Relaxed structures from a DFT study of the etch step *Mo + *OH + HCl(g) → *Mo-Cl + H2O(g) (HCl turning OH into H2O; once the site has reacted with 1 HCl) on Mo(110), with half a layer of O in threefold hollows (2×1)

They can include metastable forms and reference structures, such as a clean host or a free molecule. Learned potentials proposed many of the starting structures, and made any amorphous part.

A slab (ClHMo64O8), relaxed in r2SCAN+rVV10 with the first 32 atoms held:
74
Lattice="10.8912 0 0 -3.6304 10.2683 0 0 0 22.5" pbc="T T F"
Mo 0.908 1.284 6
Mo 3.63 1.284 6
Mo 6.353 1.284 6
Mo 9.076 1.284 6
Mo 0 3.851 6
Mo 2.723 3.851 6
Mo 5.446 3.851 6
Mo 8.168 3.851 6
Mo -0.908 6.418 6
Mo 1.815 6.418 6
Mo 4.538 6.418 6
Mo 7.261 6.418 6
Mo -1.815 8.985 6
Mo 0.908 8.985 6
Mo 3.63 8.985 6
Mo 6.353 8.985 6
Mo 0 0 8.223
Mo 2.723 0 8.223
Mo 5.446 0 8.223
Mo 8.168 0 8.223
Mo -0.908 2.567 8.223
Mo 1.815 2.567 8.223
Mo 4.538 2.567 8.223
Mo 7.261 2.567 8.223
Mo -1.815 5.134 8.223
Mo 0.908 5.134 8.223
Mo 3.63 5.134 8.223
Mo 6.353 5.134 8.223
Mo -2.723 7.701 8.223
Mo 0 7.701 8.223
Mo 2.723 7.701 8.223
Mo 5.446 7.701 8.223
Mo 9.056 1.291 10.41
Mo 8.147 3.866 10.417
Mo 1.801 6.432 10.429
Mo 7.242 6.439 10.426
Mo 0.896 9.002 10.436
Mo 6.337 9.002 10.415
Mo 0.897 1.279 10.462
Mo 3.608 1.301 10.451
Mo 6.337 1.294 10.486
Mo -0.003 3.855 10.47
Mo 2.716 3.861 10.466
Mo 5.425 3.87 10.514
Mo -0.916 6.428 10.475
Mo 4.535 6.428 10.5
Mo -1.821 8.995 10.483
Mo 3.625 8.988 10.479
Mo 5.334 0.109 12.642
Mo 10.789 0.108 12.609
Mo 9.868 2.641 12.603
Mo 8.936 5.231 12.617
Mo 2.621 7.737 12.633
Mo 8.06 7.794 12.634
Mo 7.291 2.534 12.671
Mo 1.791 2.554 12.713
Mo 4.479 2.578 12.712
Mo 0.868 5.127 12.672
Mo 6.388 5.101 12.687
Mo 3.416 5.201 12.703
Mo 0.016 7.689 12.693
Mo 5.468 7.697 12.667
Mo -0.903 10.249 12.7
Mo 4.558 10.223 12.686
O 1.295 0.887 13.829
O 6.793 0.908 13.81
O 0.323 3.502 13.794
O 5.973 3.489 13.832
O -0.536 6.065 13.804
O -1.422 8.618 13.813
O 4.037 8.597 13.812
O 5.029 6.055 14
Cl 3.224 3.501 14.66
H 5.01 6.046 14.964

A slab (ClHMo64O8), relaxed in r2SCAN+rVV10 with the first 32 atoms held:
74
Lattice="10.8912 0 0 -3.6304 10.2683 0 0 0 22.5" pbc="T T F"
Mo 0.908 1.284 6
Mo 3.63 1.284 6
Mo 6.353 1.284 6
Mo 9.076 1.284 6
Mo 0 3.851 6
Mo 2.723 3.851 6
Mo 5.446 3.851 6
Mo 8.168 3.851 6
Mo -0.908 6.418 6
Mo 1.815 6.418 6
Mo 4.538 6.418 6
Mo 7.261 6.418 6
Mo -1.815 8.985 6
Mo 0.908 8.985 6
Mo 3.63 8.985 6
Mo 6.353 8.985 6
Mo 0 0 8.223
Mo 2.723 0 8.223
Mo 5.446 0 8.223
Mo 8.168 0 8.223
Mo -0.908 2.567 8.223
Mo 1.815 2.567 8.223
Mo 4.538 2.567 8.223
Mo 7.261 2.567 8.223
Mo -1.815 5.134 8.223
Mo 0.908 5.134 8.223
Mo 3.63 5.134 8.223
Mo 6.353 5.134 8.223
Mo -2.723 7.701 8.223
Mo 0 7.701 8.223
Mo 2.723 7.701 8.223
Mo 5.446 7.701 8.223
Mo 3.611 1.305 10.428
Mo 9.059 1.295 10.426
Mo 2.709 3.867 10.426
Mo 8.155 3.871 10.435
Mo 1.796 6.43 10.4
Mo 7.233 6.439 10.45
Mo 0.894 8.999 10.42
Mo 0.906 1.298 10.481
Mo 6.346 1.295 10.479
Mo -0.004 3.854 10.479
Mo 5.445 3.862 10.489
Mo -0.918 6.431 10.481
Mo 4.53 6.412 10.467
Mo -1.829 8.997 10.507
Mo 3.635 8.988 10.476
Mo 6.352 9 10.458
Mo 5.317 0.094 12.62
Mo 4.432 2.648 12.632
Mo 9.881 2.599 12.633
Mo 3.486 5.249 12.586
Mo 8.955 5.258 12.638
Mo 2.626 7.774 12.606
Mo 10.74 0.101 12.676
Mo 1.834 2.521 12.69
Mo 7.277 2.556 12.698
Mo 0.944 5.087 12.686
Mo 6.367 5.11 12.703
Mo 0.045 7.665 12.666
Mo 5.439 7.714 12.739
Mo 8.115 7.707 12.71
Mo -0.888 10.229 12.683
Mo 4.499 10.263 12.674
O 1.358 0.928 13.822
O 6.733 0.941 13.806
O 0.373 3.464 13.798
O 5.835 3.488 13.818
O -0.467 6.028 13.805
O -1.288 8.608 13.825
O 3.968 8.645 13.815
O 4.965 6.003 14.028
Cl 6.855 8.586 14.662
H 5.01 6.03 14.992

A slab (ClHMo64O8), relaxed in r2SCAN+rVV10 with the first 32 atoms held:
74
Lattice="10.8912 0 0 -3.6304 10.2683 0 0 0 22.5" pbc="T T F"
Mo 0.908 1.284 6
Mo 3.63 1.284 6
Mo 6.353 1.284 6
Mo 9.076 1.284 6
Mo 0 3.851 6
Mo 2.723 3.851 6
Mo 5.446 3.851 6
Mo 8.168 3.851 6
Mo -0.908 6.418 6
Mo 1.815 6.418 6
Mo 4.538 6.418 6
Mo 7.261 6.418 6
Mo -1.815 8.985 6
Mo 0.908 8.985 6
Mo 3.63 8.985 6
Mo 6.353 8.985 6
Mo 0 0 8.223
Mo 2.723 0 8.223
Mo 5.446 0 8.223
Mo 8.168 0 8.223
Mo -0.908 2.567 8.223
Mo 1.815 2.567 8.223
Mo 4.538 2.567 8.223
Mo 7.261 2.567 8.223
Mo -1.815 5.134 8.223
Mo 0.908 5.134 8.223
Mo 3.63 5.134 8.223
Mo 6.353 5.134 8.223
Mo -2.723 7.701 8.223
Mo 0 7.701 8.223
Mo 2.723 7.701 8.223
Mo 5.446 7.701 8.223
Mo 3.608 1.298 10.419
Mo 9.062 1.3 10.434
Mo 2.709 3.857 10.416
Mo 8.144 3.872 10.447
Mo 1.792 6.435 10.404
Mo 0.894 9.008 10.433
Mo 6.346 9.001 10.424
Mo 0.907 1.29 10.482
Mo 6.348 1.292 10.483
Mo -0.018 3.861 10.483
Mo 5.436 3.85 10.47
Mo -0.922 6.432 10.501
Mo 4.543 6.424 10.48
Mo 7.249 6.431 10.461
Mo -1.819 8.997 10.486
Mo 3.624 8.994 10.477
Mo 10.79 0.037 12.64
Mo 5.331 0.109 12.628
Mo 4.437 2.647 12.617
Mo 9.873 2.672 12.633
Mo 3.48 5.251 12.571
Mo 2.615 7.769 12.619
Mo 1.836 2.507 12.693
Mo 7.259 2.554 12.694
Mo 0.96 5.091 12.67
Mo 6.343 5.127 12.728
Mo 9.008 5.156 12.696
Mo 0.016 7.67 12.673
Mo 5.411 7.706 12.663
Mo 8.018 7.795 12.698
Mo -0.886 10.228 12.689
Mo 4.562 10.25 12.698
O 1.28 0.894 13.809
O 6.765 0.921 13.805
O 0.424 3.464 13.807
O 5.83 3.455 13.836
O -0.376 6.036 13.81
O -1.355 8.63 13.827
O 4.015 8.629 13.814
O 4.897 6.023 14.002
Cl 7.8 6.019 14.686
H 4.97 5.985 14.964

A slab (ClHMo64O8), relaxed in r2SCAN+rVV10 with the first 32 atoms held:
74
Lattice="10.8912 0 0 -3.6304 10.2683 0 0 0 25" pbc="T T F"
Mo 0.908 1.284 6
Mo 3.63 1.284 6
Mo 6.353 1.284 6
Mo 9.076 1.284 6
Mo 0 3.851 6
Mo 2.723 3.851 6
Mo 5.446 3.851 6
Mo 8.168 3.851 6
Mo -0.908 6.418 6
Mo 1.815 6.418 6
Mo 4.538 6.418 6
Mo 7.261 6.418 6
Mo -1.815 8.985 6
Mo 0.908 8.985 6
Mo 3.63 8.985 6
Mo 6.353 8.985 6
Mo 0 0 8.223
Mo 2.723 0 8.223
Mo 5.446 0 8.223
Mo 8.168 0 8.223
Mo -0.908 2.567 8.223
Mo 1.815 2.567 8.223
Mo 4.538 2.567 8.223
Mo 7.261 2.567 8.223
Mo -1.815 5.134 8.223
Mo 0.908 5.134 8.223
Mo 3.63 5.134 8.223
Mo 6.353 5.134 8.223
Mo -2.723 7.701 8.223
Mo 0 7.701 8.223
Mo 2.723 7.701 8.223
Mo 5.446 7.701 8.223
Mo 3.61 1.304 10.429
Mo 9.058 1.295 10.426
Mo 2.709 3.867 10.427
Mo 8.155 3.872 10.436
Mo 1.795 6.429 10.4
Mo 7.232 6.44 10.45
Mo 0.893 8.999 10.421
Mo 0.905 1.299 10.48
Mo 6.345 1.296 10.479
Mo -0.004 3.855 10.479
Mo 5.444 3.864 10.489
Mo -0.919 6.432 10.481
Mo 4.529 6.414 10.466
Mo -1.83 8.998 10.506
Mo 3.633 8.989 10.476
Mo 6.351 9.001 10.458
Mo 5.315 0.095 12.62
Mo 4.43 2.649 12.631
Mo 9.879 2.601 12.633
Mo 3.486 5.251 12.586
Mo 8.955 5.26 12.639
Mo 2.625 7.776 12.606
Mo 10.737 0.103 12.676
Mo 1.832 2.521 12.689
Mo 7.275 2.558 12.698
Mo 0.943 5.087 12.687
Mo 6.367 5.112 12.703
Mo 0.044 7.665 12.666
Mo 5.437 7.716 12.739
Mo 8.113 7.708 12.71
Mo -0.89 10.229 12.683
Mo 4.497 10.265 12.674
O 1.357 0.929 13.822
O 6.731 0.943 13.806
O 0.372 3.464 13.797
O 5.833 3.49 13.818
O -0.465 6.03 13.805
O -1.29 8.608 13.825
O 3.967 8.647 13.815
O 4.965 6.005 14.028
Cl 6.854 8.588 14.66
H 5.011 6.03 14.992

A slab (Cl2H2Mo64O8), relaxed in r2SCAN+rVV10 with the first 32 atoms held:
76
Lattice="10.8912 0 0 -3.6304 10.2683 0 0 0 25" pbc="T T F"
Mo 0.908 1.284 6
Mo 3.63 1.284 6
Mo 6.353 1.284 6
Mo 9.076 1.284 6
Mo 0 3.851 6
Mo 2.723 3.851 6
Mo 5.446 3.851 6
Mo 8.168 3.851 6
Mo -0.908 6.418 6
Mo 1.815 6.418 6
Mo 4.538 6.418 6
Mo 7.261 6.418 6
Mo -1.815 8.985 6
Mo 0.908 8.985 6
Mo 3.63 8.985 6
Mo 6.353 8.985 6
Mo 0 0 8.223
Mo 2.723 0 8.223
Mo 5.446 0 8.223
Mo 8.168 0 8.223
Mo -0.908 2.567 8.223
Mo 1.815 2.567 8.223
Mo 4.538 2.567 8.223
Mo 7.261 2.567 8.223
Mo -1.815 5.134 8.223
Mo 0.908 5.134 8.223
Mo 3.63 5.134 8.223
Mo 6.353 5.134 8.223
Mo -2.723 7.701 8.223
Mo 0 7.701 8.223
Mo 2.723 7.701 8.223
Mo 5.446 7.701 8.223
Mo 3.611 1.305 10.429
Mo 9.059 1.295 10.426
Mo 2.708 3.867 10.424
Mo 8.155 3.87 10.435
Mo 1.795 6.43 10.401
Mo 0.892 8.999 10.42
Mo 0.906 1.299 10.48
Mo 6.345 1.294 10.479
Mo -0.005 3.854 10.478
Mo 5.445 3.863 10.49
Mo -0.919 6.43 10.482
Mo 4.531 6.411 10.467
Mo 7.233 6.438 10.451
Mo -1.829 8.998 10.507
Mo 3.635 8.989 10.474
Mo 6.351 9 10.457
Mo 5.318 0.092 12.621
Mo 9.881 2.6 12.633
Mo 4.431 2.65 12.631
Mo 3.484 5.247 12.589
Mo 8.958 5.256 12.639
Mo 2.622 7.779 12.606
Mo 10.74 0.098 12.678
Mo 1.834 2.524 12.69
Mo 7.278 2.555 12.699
Mo 0.938 5.086 12.685
Mo 6.372 5.108 12.708
Mo 0.043 7.667 12.668
Mo 5.439 7.718 12.735
Mo 8.116 7.711 12.711
Mo -0.889 10.232 12.683
Mo 4.499 10.262 12.673
O 1.357 0.931 13.82
O 6.732 0.941 13.804
O 0.372 3.464 13.798
O 5.835 3.486 13.816
O -0.469 6.031 13.809
O -1.289 8.611 13.825
O 3.97 8.648 13.812
O 4.965 6.005 14.002
Cl 6.856 8.597 14.655
H 4.841 6.048 14.965
H 2.289 6.072 14.96
Cl 2.691 6.037 16.215

A slab (Cl2H2Mo64O8), relaxed in r2SCAN+rVV10 with the first 32 atoms held:
76
Lattice="10.8912 0 0 -3.6304 10.2683 0 0 0 25" pbc="T T F"
Mo 0.908 1.284 6
Mo 3.63 1.284 6
Mo 6.353 1.284 6
Mo 9.076 1.284 6
Mo 0 3.851 6
Mo 2.723 3.851 6
Mo 5.446 3.851 6
Mo 8.168 3.851 6
Mo -0.908 6.418 6
Mo 1.815 6.418 6
Mo 4.538 6.418 6
Mo 7.261 6.418 6
Mo -1.815 8.985 6
Mo 0.908 8.985 6
Mo 3.63 8.985 6
Mo 6.353 8.985 6
Mo 0 0 8.223
Mo 2.723 0 8.223
Mo 5.446 0 8.223
Mo 8.168 0 8.223
Mo -0.908 2.567 8.223
Mo 1.815 2.567 8.223
Mo 4.538 2.567 8.223
Mo 7.261 2.567 8.223
Mo -1.815 5.134 8.223
Mo 0.908 5.134 8.223
Mo 3.63 5.134 8.223
Mo 6.353 5.134 8.223
Mo -2.723 7.701 8.223
Mo 0 7.701 8.223
Mo 2.723 7.701 8.223
Mo 5.446 7.701 8.223
Mo 3.61 1.303 10.427
Mo 9.059 1.296 10.426
Mo 2.71 3.868 10.427
Mo 8.156 3.871 10.435
Mo 1.796 6.43 10.4
Mo 0.894 8.999 10.421
Mo 0.907 1.299 10.479
Mo 6.345 1.294 10.478
Mo -0.003 3.855 10.48
Mo 5.442 3.862 10.484
Mo -0.916 6.431 10.481
Mo 4.529 6.412 10.467
Mo 7.233 6.44 10.451
Mo -1.829 8.998 10.508
Mo 3.635 8.988 10.477
Mo 6.351 9.001 10.458
Mo 5.316 0.093 12.621
Mo 4.43 2.647 12.628
Mo 9.88 2.598 12.634
Mo 3.491 5.252 12.59
Mo 8.954 5.261 12.641
Mo 2.627 7.772 12.607
Mo 10.736 0.102 12.678
Mo 1.832 2.52 12.688
Mo 7.277 2.557 12.698
Mo 0.943 5.087 12.687
Mo 6.363 5.111 12.698
Mo 0.044 7.664 12.666
Mo 5.436 7.71 12.745
Mo 8.114 7.709 12.713
Mo -0.889 10.227 12.684
Mo 4.496 10.265 12.673
O 1.36 0.93 13.822
O 6.73 0.943 13.804
O 0.372 3.463 13.796
O 5.828 3.483 13.809
O -0.466 6.026 13.808
O -1.288 8.605 13.826
O 3.965 8.649 13.813
O 4.97 5.999 14.028
Cl 6.854 8.636 14.64
H 5.133 5.953 14.986
H 7.64 5.554 15.28
Cl 7.052 5.482 16.442

A slab (Cl2H2Mo64O8), relaxed in r2SCAN+rVV10 with the first 32 atoms held:
76
Lattice="10.8912 0 0 -3.6304 10.2683 0 0 0 25" pbc="T T F"
Mo 0.908 1.284 6
Mo 3.63 1.284 6
Mo 6.353 1.284 6
Mo 9.076 1.284 6
Mo 0 3.851 6
Mo 2.723 3.851 6
Mo 5.446 3.851 6
Mo 8.168 3.851 6
Mo -0.908 6.418 6
Mo 1.815 6.418 6
Mo 4.538 6.418 6
Mo 7.261 6.418 6
Mo -1.815 8.985 6
Mo 0.908 8.985 6
Mo 3.63 8.985 6
Mo 6.353 8.985 6
Mo 0 0 8.223
Mo 2.723 0 8.223
Mo 5.446 0 8.223
Mo 8.168 0 8.223
Mo -0.908 2.567 8.223
Mo 1.815 2.567 8.223
Mo 4.538 2.567 8.223
Mo 7.261 2.567 8.223
Mo -1.815 5.134 8.223
Mo 0.908 5.134 8.223
Mo 3.63 5.134 8.223
Mo 6.353 5.134 8.223
Mo -2.723 7.701 8.223
Mo 0 7.701 8.223
Mo 2.723 7.701 8.223
Mo 5.446 7.701 8.223
Mo 3.611 1.305 10.43
Mo 9.06 1.296 10.426
Mo 2.707 3.867 10.424
Mo 8.154 3.871 10.436
Mo 1.795 6.43 10.401
Mo 0.892 9.001 10.417
Mo 0.906 1.298 10.48
Mo 6.346 1.295 10.48
Mo -0.003 3.855 10.479
Mo 5.444 3.864 10.491
Mo -0.918 6.43 10.48
Mo 4.53 6.412 10.47
Mo 7.233 6.438 10.451
Mo -1.829 8.998 10.506
Mo 3.635 8.989 10.479
Mo 6.35 9 10.458
Mo 5.32 0.089 12.622
Mo 9.88 2.596 12.633
Mo 4.43 2.652 12.63
Mo 3.488 5.245 12.59
Mo 8.956 5.255 12.637
Mo 2.613 7.779 12.594
Mo 8.129 -0.001 12.675
Mo 10.737 0.098 12.681
Mo 1.834 2.521 12.689
Mo 7.277 2.554 12.7
Mo 0.943 5.085 12.687
Mo 6.37 5.111 12.711
Mo 0.046 7.663 12.666
Mo 5.435 7.717 12.734
Mo 8.114 7.71 12.707
Mo -0.889 10.23 12.681
O 1.36 0.93 13.82
O 6.733 0.94 13.809
O 0.371 3.463 13.795
O 5.838 3.486 13.815
O -0.468 6.029 13.802
O -1.286 8.607 13.821
O 3.969 8.641 13.849
O 4.954 6.005 14.003
Cl 6.864 8.599 14.649
H 4.86 6.141 14.97
H 3.886 8.159 15.442
Cl 3.911 7.41 16.539

A slab (Cl2Mo64O7), relaxed in r2SCAN+rVV10 with the first 32 atoms held:
73
Lattice="10.8912 0 0 -3.6304 10.2683 0 0 0 25" pbc="T T F"
Mo 0.908 1.284 6
Mo 3.63 1.284 6
Mo 6.353 1.284 6
Mo 9.076 1.284 6
Mo 0 3.851 6
Mo 2.723 3.851 6
Mo 5.446 3.851 6
Mo 8.168 3.851 6
Mo -0.908 6.418 6
Mo 1.815 6.418 6
Mo 4.538 6.418 6
Mo 7.261 6.418 6
Mo -1.815 8.985 6
Mo 0.908 8.985 6
Mo 3.63 8.985 6
Mo 6.353 8.985 6
Mo 0 0 8.223
Mo 2.723 0 8.223
Mo 5.446 0 8.223
Mo 8.168 0 8.223
Mo -0.908 2.567 8.223
Mo 1.815 2.567 8.223
Mo 4.538 2.567 8.223
Mo 7.261 2.567 8.223
Mo -1.815 5.134 8.223
Mo 0.908 5.134 8.223
Mo 3.63 5.134 8.223
Mo 6.353 5.134 8.223
Mo -2.723 7.701 8.223
Mo 0 7.701 8.223
Mo 2.723 7.701 8.223
Mo 5.446 7.701 8.223
Mo 3.623 1.279 10.423
Mo 9.049 1.29 10.422
Mo 2.734 3.855 10.426
Mo 8.163 3.889 10.449
Mo 1.8 6.426 10.387
Mo 7.252 6.419 10.444
Mo 0.907 8.993 10.419
Mo 0.909 1.297 10.48
Mo 6.345 1.289 10.469
Mo 5.459 3.849 10.505
Mo -0.002 3.863 10.475
Mo -0.887 6.446 10.462
Mo 4.529 6.414 10.452
Mo -1.827 8.99 10.505
Mo 3.621 8.99 10.469
Mo 6.338 8.991 10.489
Mo 5.332 0.081 12.616
Mo 9.929 2.566 12.625
Mo 3.519 5.189 12.558
Mo 2.708 7.7 12.621
Mo 5.473 7.718 12.645
Mo 8.124 0.075 12.682
Mo 10.753 0.125 12.688
Mo 1.866 2.467 12.67
Mo 4.42 2.599 12.669
Mo 7.385 2.606 12.677
Mo 0.941 5.06 12.667
Mo 6.273 5.189 12.739
Mo 8.941 5.29 12.669
Mo 0.082 7.628 12.653
Mo 8.142 7.688 12.698
Mo -0.862 10.191 12.688
O 1.398 0.89 13.841
O 6.653 1.055 13.803
O 0.396 3.408 13.783
O 4.776 4.207 13.803
O -0.397 6.009 13.819
O -1.269 8.567 13.815
O 4.026 8.683 13.761
Cl 6.86 8.598 14.604
Cl 7.618 4.273 14.656

A slab (Cl2Mo64O7), relaxed in r2SCAN+rVV10 with the first 32 atoms held:
73
Lattice="10.8912 0 0 -3.6304 10.2683 0 0 0 25" pbc="T T F"
Mo 0.908 1.284 6
Mo 3.63 1.284 6
Mo 6.353 1.284 6
Mo 9.076 1.284 6
Mo 0 3.851 6
Mo 2.723 3.851 6
Mo 5.446 3.851 6
Mo 8.168 3.851 6
Mo -0.908 6.418 6
Mo 1.815 6.418 6
Mo 4.538 6.418 6
Mo 7.261 6.418 6
Mo -1.815 8.985 6
Mo 0.908 8.985 6
Mo 3.63 8.985 6
Mo 6.353 8.985 6
Mo 0 0 8.223
Mo 2.723 0 8.223
Mo 5.446 0 8.223
Mo 8.168 0 8.223
Mo -0.908 2.567 8.223
Mo 1.815 2.567 8.223
Mo 4.538 2.567 8.223
Mo 7.261 2.567 8.223
Mo -1.815 5.134 8.223
Mo 0.908 5.134 8.223
Mo 3.63 5.134 8.223
Mo 6.353 5.134 8.223
Mo -2.723 7.701 8.223
Mo 0 7.701 8.223
Mo 2.723 7.701 8.223
Mo 5.446 7.701 8.223
Mo 3.617 1.281 10.415
Mo 9.045 1.311 10.426
Mo 2.728 3.86 10.443
Mo 8.158 3.884 10.434
Mo 1.815 6.417 10.422
Mo 7.255 6.435 10.421
Mo 0.908 8.979 10.428
Mo 0.906 1.294 10.481
Mo 6.344 1.297 10.473
Mo 0.002 3.849 10.469
Mo 5.438 3.859 10.474
Mo -0.903 6.427 10.476
Mo 4.513 6.424 10.468
Mo -1.827 8.994 10.503
Mo 3.626 9.006 10.462
Mo 6.339 8.998 10.485
Mo 5.318 0.043 12.61
Mo 9.88 2.623 12.63
Mo 3.614 5.135 12.615
Mo 6.336 5.18 12.638
Mo 8.945 5.264 12.63
Mo 5.458 7.738 12.617
Mo 8.121 0.062 12.678
Mo 10.742 0.135 12.686
Mo 1.843 2.481 12.672
Mo 4.426 2.565 12.653
Mo 7.323 2.595 12.681
Mo 0.943 5.08 12.697
Mo 0.037 7.655 12.653
Mo 2.665 7.673 12.669
Mo 8.123 7.701 12.704
Mo -0.876 10.205 12.687
O 1.379 0.9 13.838
O 6.648 1.066 13.791
O 0.392 3.401 13.796
O 5.075 4.084 13.784
O -0.485 6.016 13.788
O -1.291 8.589 13.823
O 4.054 8.701 13.757
Cl 6.846 8.574 14.611
Cl 2.517 6.017 14.662

A slab (Cl2Mo64O7), relaxed in r2SCAN+rVV10 with the first 32 atoms held:
73
Lattice="10.8912 0 0 -3.6304 10.2683 0 0 0 25" pbc="T T F"
Mo 0.908 1.284 6
Mo 3.63 1.284 6
Mo 6.353 1.284 6
Mo 9.076 1.284 6
Mo 0 3.851 6
Mo 2.723 3.851 6
Mo 5.446 3.851 6
Mo 8.168 3.851 6
Mo -0.908 6.418 6
Mo 1.815 6.418 6
Mo 4.538 6.418 6
Mo 7.261 6.418 6
Mo -1.815 8.985 6
Mo 0.908 8.985 6
Mo 3.63 8.985 6
Mo 6.353 8.985 6
Mo 0 0 8.223
Mo 2.723 0 8.223
Mo 5.446 0 8.223
Mo 8.168 0 8.223
Mo -0.908 2.567 8.223
Mo 1.815 2.567 8.223
Mo 4.538 2.567 8.223
Mo 7.261 2.567 8.223
Mo -1.815 5.134 8.223
Mo 0.908 5.134 8.223
Mo 3.63 5.134 8.223
Mo 6.353 5.134 8.223
Mo -2.723 7.701 8.223
Mo 0 7.701 8.223
Mo 2.723 7.701 8.223
Mo 5.446 7.701 8.223
Mo 3.61 1.301 10.426
Mo 9.062 1.295 10.417
Mo 2.71 3.865 10.423
Mo 8.151 3.877 10.443
Mo 1.798 6.426 10.398
Mo 0.895 8.998 10.42
Mo 0.909 1.3 10.473
Mo 6.346 1.293 10.473
Mo -0.003 3.858 10.477
Mo 5.44 3.865 10.49
Mo -0.918 6.432 10.48
Mo 4.534 6.414 10.469
Mo 7.227 6.437 10.46
Mo -1.833 8.997 10.509
Mo 3.634 8.985 10.471
Mo 6.354 9 10.463
Mo 5.312 0.088 12.62
Mo 4.434 2.642 12.62
Mo 9.892 2.595 12.629
Mo 3.493 5.247 12.584
Mo 8.952 5.271 12.647
Mo 2.634 7.767 12.6
Mo 8.133 0.006 12.657
Mo 10.74 0.126 12.673
Mo 1.829 2.516 12.681
Mo 7.283 2.547 12.683
Mo 0.942 5.086 12.681
Mo 6.365 5.101 12.739
Mo 0.048 7.664 12.662
Mo 8.111 7.703 12.711
Mo -0.885 10.224 12.684
Mo 5.415 7.691 12.762
O 1.374 0.933 13.826
O 6.737 0.938 13.789
O 5.853 3.427 13.804
O 0.375 3.466 13.793
O -0.461 6.025 13.802
O -1.289 8.598 13.821
O 3.957 8.689 13.795
Cl 4.899 5.958 14.573
Cl 6.86 8.689 14.611

A slab (Cl2Mo64O7), relaxed in r2SCAN+rVV10 with the first 32 atoms held:
73
Lattice="10.8912 0 0 -3.6304 10.2683 0 0 0 25" pbc="T T F"
Mo 0.91 1.28 6
Mo 3.63 1.28 6
Mo 6.35 1.28 6
Mo 9.08 1.28 6
Mo 0 3.85 6
Mo 2.72 3.85 6
Mo 5.45 3.85 6
Mo 8.17 3.85 6
Mo -0.91 6.42 6
Mo 1.82 6.42 6
Mo 4.54 6.42 6
Mo 7.26 6.42 6
Mo -1.82 8.98 6
Mo 0.91 8.98 6
Mo 3.63 8.98 6
Mo 6.35 8.98 6
Mo 0 0 8.22
Mo 2.72 0 8.22
Mo 5.45 0 8.22
Mo 8.17 0 8.22
Mo 1.82 2.57 8.22
Mo 4.54 2.57 8.22
Mo 7.26 2.57 8.22
Mo 9.981 2.57 8.22
Mo 0.91 5.13 8.22
Mo 3.63 5.13 8.22
Mo 6.35 5.13 8.22
Mo 9.071 5.13 8.22
Mo -2.72 7.7 8.22
Mo 0 7.7 8.22
Mo 2.72 7.7 8.22
Mo 5.45 7.7 8.22
Mo 3.611 1.288 10.413
Mo 9.045 1.311 10.422
Mo 2.707 3.852 10.445
Mo 8.135 3.872 10.429
Mo 1.812 6.425 10.431
Mo 7.249 6.434 10.408
Mo 0.91 8.985 10.438
Mo 6.343 8.997 10.448
Mo 0.899 1.289 10.479
Mo 6.347 1.292 10.48
Mo 5.437 3.843 10.451
Mo -0.014 3.852 10.469
Mo -0.906 6.43 10.474
Mo 4.532 6.424 10.485
Mo -1.808 8.998 10.476
Mo 3.627 9.002 10.468
Mo 5.335 0.054 12.619
Mo 10.796 0.131 12.619
Mo 4.44 2.601 12.627
Mo 9.882 2.658 12.621
Mo 3.584 5.121 12.564
Mo 8.984 5.217 12.591
Mo 5.451 7.706 12.604
Mo 8.182 0.012 12.679
Mo 1.834 2.507 12.691
Mo 7.253 2.584 12.694
Mo 0.938 5.102 12.711
Mo 6.401 5.179 12.692
Mo -0.003 7.676 12.673
Mo 2.66 7.704 12.684
Mo 8.065 7.766 12.658
Mo -0.882 10.213 12.692
O 1.324 0.89 13.821
O 6.745 0.948 13.791
O 0.406 3.428 13.815
O 5.743 3.591 13.801
O -0.523 6.024 13.788
O -1.378 8.613 13.833
O 4.106 8.661 13.79
Cl 2.544 5.971 14.645
Cl 6.6 6.819 14.669

A slab (Cl2Mo64O7), relaxed in r2SCAN+rVV10 with the first 32 atoms held:
73
Lattice="10.8912 0 0 -3.6304 10.2683 0 0 0 25" pbc="T T F"
Mo 0.91 1.28 6
Mo 3.63 1.28 6
Mo 6.35 1.28 6
Mo 9.08 1.28 6
Mo 0 3.85 6
Mo 2.72 3.85 6
Mo 5.45 3.85 6
Mo 8.17 3.85 6
Mo -0.91 6.42 6
Mo 1.82 6.42 6
Mo 4.54 6.42 6
Mo 7.26 6.42 6
Mo -1.82 8.98 6
Mo 0.91 8.98 6
Mo 3.63 8.98 6
Mo 6.35 8.98 6
Mo 0 0 8.22
Mo 2.72 0 8.22
Mo 5.45 0 8.22
Mo 8.17 0 8.22
Mo 1.82 2.57 8.22
Mo 4.54 2.57 8.22
Mo 7.26 2.57 8.22
Mo 9.981 2.57 8.22
Mo 0.91 5.13 8.22
Mo 3.63 5.13 8.22
Mo 6.35 5.13 8.22
Mo 9.071 5.13 8.22
Mo -2.72 7.7 8.22
Mo 0 7.7 8.22
Mo 2.72 7.7 8.22
Mo 5.45 7.7 8.22
Mo 3.614 1.292 10.426
Mo 9.061 1.303 10.411
Mo 2.715 3.861 10.442
Mo 8.144 3.873 10.421
Mo 1.795 6.434 10.432
Mo 7.237 6.425 10.416
Mo 6.343 9.003 10.415
Mo 0.905 1.292 10.474
Mo 6.348 1.299 10.471
Mo -0.003 3.858 10.474
Mo 5.441 3.859 10.486
Mo -0.917 6.412 10.456
Mo 4.532 6.426 10.488
Mo -1.816 8.986 10.477
Mo 0.907 8.992 10.46
Mo 3.616 8.994 10.488
Mo 10.777 0.105 12.615
Mo 4.444 2.588 12.633
Mo 9.884 2.644 12.617
Mo 8.962 5.249 12.611
Mo 3.491 5.267 12.614
Mo 5.465 7.669 12.645
Mo 8.058 7.764 12.619
Mo 5.283 0.093 12.674
Mo 1.832 2.532 12.703
Mo 7.29 2.53 12.67
Mo 0.926 5.101 12.693
Mo 6.383 5.087 12.721
Mo -0.016 7.696 12.695
Mo 2.688 7.699 12.706
Mo 4.567 10.25 12.657
Mo -0.936 10.253 12.677
O 1.287 0.926 13.816
O 6.82 0.933 13.791
O 5.844 3.415 13.792
O 0.385 3.475 13.802
O -0.502 6.006 13.809
O -1.481 8.629 13.795
O 4.159 8.662 13.788
Cl 5.033 6.004 14.582
Cl 1.426 8.591 14.635
